Relaxed surfaces of MnPd3Cu4 (Im-3m)

Miller indices refer to the conventional cell with roughly a = 5.9 Å. A slab's termination, or an adsorbate's site, needn't be the most stable one. Unless it was free, the lattice is the bulk crystal's, which may come from another functional.

A (110) slab (8 Cu, 2 Mn and 6 Pd atoms, net moment 9.6 μB), relaxed in RPBE with the first 8 atoms held:
16
Lattice="5.2705 0 0 -1.7568 4.969 0 0 0 20.735" pbc="T T F"
Cu 0.878 1.242 9.292
Pd 3.514 1.242 9.292
Pd 0 3.727 9.292
Cu 2.635 3.727 9.292
Mn 0 0 11.443
Cu 2.635 0 11.443
Cu -0.878 2.485 11.443
Pd 1.757 2.485 11.443
Pd 0 0 7.182
Cu 2.635 0 7.15
Cu -0.878 2.485 7.15
Mn 1.757 2.485 7.173
Pd 3.55 1.216 13.521
Pd -0.037 3.753 13.521
Cu 0.888 1.256 13.574
Cu 2.626 3.713 13.574

A (110) slab (8 Cu, 2 Mn and 6 Pd atoms, net moment 9.6 μB), relaxed in RPBE with the first 8 atoms held:
16
Lattice="5.2705 0 0 -1.7568 4.969 0 0 0 20.735" pbc="T T F"
Pd 0 0 5.932
Cu 2.635 0 5.9
Cu -0.878 2.485 5.9
Mn 1.757 2.485 5.923
Cu 0.878 1.242 8.042
Pd 3.514 1.242 8.042
Pd 0 3.727 8.042
Cu 2.635 3.727 8.042
Cu 2.635 0 10.168
Cu -0.878 2.485 10.168
Pd 1.757 2.485 10.194
Mn 0 0 10.296
Pd 3.587 1.191 12.26
Pd -0.073 3.778 12.26
Cu 0.929 1.314 12.369
Cu 2.585 3.655 12.369

A (110) slab with H added as an adsorbate (8 Cu, 1 H, 2 Mn and 6 Pd atoms, net moment 9.6 μB), relaxed in RPBE with the first 8 atoms held:
17
Lattice="5.2705 0 0 -1.7568 4.969 0 0 0 20.735" pbc="T T F"
Pd 0 0 5.932
Cu 2.635 0 5.9
Cu -0.878 2.485 5.9
Mn 1.757 2.485 5.923
Cu 0.878 1.242 8.042
Pd 3.514 1.242 8.042
Pd 0 3.727 8.042
Cu 2.635 3.727 8.042
Cu 2.456 0.097 10.18
Pd 1.592 2.573 10.189
Cu 4.209 2.644 10.162
Mn 5.095 0.153 10.276
Pd 3.452 1.294 12.28
Cu 2.482 3.766 12.348
Pd -0.174 3.851 12.305
Cu 0.815 1.372 12.412
H -0.552 2.266 13.129

A (110) slab with H added as an adsorbate (8 Cu, 1 H, 2 Mn and 6 Pd atoms, net moment 9.6 μB), relaxed in RPBE with the first 8 atoms held:
17
Lattice="5.2705 0 0 -1.7568 4.969 0 0 0 20.735" pbc="T T F"
Cu 0.888 1.256 5.911
Cu 2.626 3.713 5.911
Pd 3.55 1.216 5.964
Pd -0.037 3.753 5.964
Mn 0 0 8.042
Cu 2.635 0 8.042
Cu -0.878 2.485 8.042
Pd 1.757 2.485 8.042
Cu 2.598 3.817 10.146
Pd 3.417 1.318 10.207
Pd -0.027 3.741 10.191
Cu 0.784 1.248 10.257
Cu 2.299 0.199 12.325
Mn 1.554 2.713 12.305
Pd 4.935 0.125 12.374
Cu 4.164 2.658 12.378
H 3.008 3.587 13.329

A (110) slab with H added as an adsorbate (8 Cu, 1 H, 2 Mn and 6 Pd atoms, net moment 9.5 μB), relaxed in RPBE with the first 8 atoms held:
17
Lattice="5.2705 0 0 -1.7568 4.969 0 0 0 20.735" pbc="T T F"
Cu 0.888 1.256 5.911
Cu 2.626 3.713 5.911
Pd 3.55 1.216 5.964
Pd -0.037 3.753 5.964
Mn 0 0 8.042
Cu 2.635 0 8.042
Cu -0.878 2.485 8.042
Pd 1.757 2.485 8.042
Cu 2.665 3.769 10.135
Cu 0.847 1.197 10.178
Pd 3.474 1.268 10.225
Pd 0.038 3.698 10.225
Mn 1.832 2.591 12.256
Pd 3.456 4.888 12.328
Cu 2.54 0.058 12.406
Cu -0.792 2.414 12.406
H 0.868 1.228 13.164

A (110) slab (8 Cu, 2 Mn and 6 Pd atoms, net moment 9.6 μB), relaxed in RPBE with the first 8 atoms held:
16
Lattice="5.2705 0 0 -1.7568 4.969 0 0 0 20.735" pbc="T T F"
Pd 0 0 5.932
Cu 2.635 0 5.9
Cu -0.878 2.485 5.9
Mn 1.757 2.485 5.923
Cu 0.878 1.242 8.042
Pd 3.514 1.242 8.042
Pd 0 3.727 8.042
Cu 2.635 3.727 8.042
Cu 2.444 0.11 10.162
Pd 1.598 2.6 10.188
Cu 4.228 2.627 10.163
Mn 5.075 0.135 10.304
Pd 3.374 1.34 12.246
Pd -0.301 3.941 12.266
Cu 0.716 1.483 12.364
Cu 2.355 3.799 12.368

A (110) slab (8 Cu, 2 Mn and 6 Pd atoms, net moment 9.7 μB), relaxed in RPBE with the first 8 atoms held:
16
Lattice="5.2705 0 0 -1.7568 4.969 0 0 0 20.735" pbc="T T F"
Cu 0.888 1.256 5.911
Cu 2.626 3.713 5.911
Pd 3.55 1.216 5.964
Pd -0.037 3.753 5.964
Mn 0 0 8.042
Cu 2.635 0 8.042
Cu -0.878 2.485 8.042
Pd 1.757 2.485 8.042
Pd 3.815 1.032 10.108
Cu 1.182 1.139 10.206
Cu 2.823 3.478 10.222
Pd 0.174 3.596 10.288
Cu 2.689 0.208 12.308
Cu 4.185 2.377 12.313
Pd -1.692 4.945 12.292
Mn 1.561 2.589 12.394
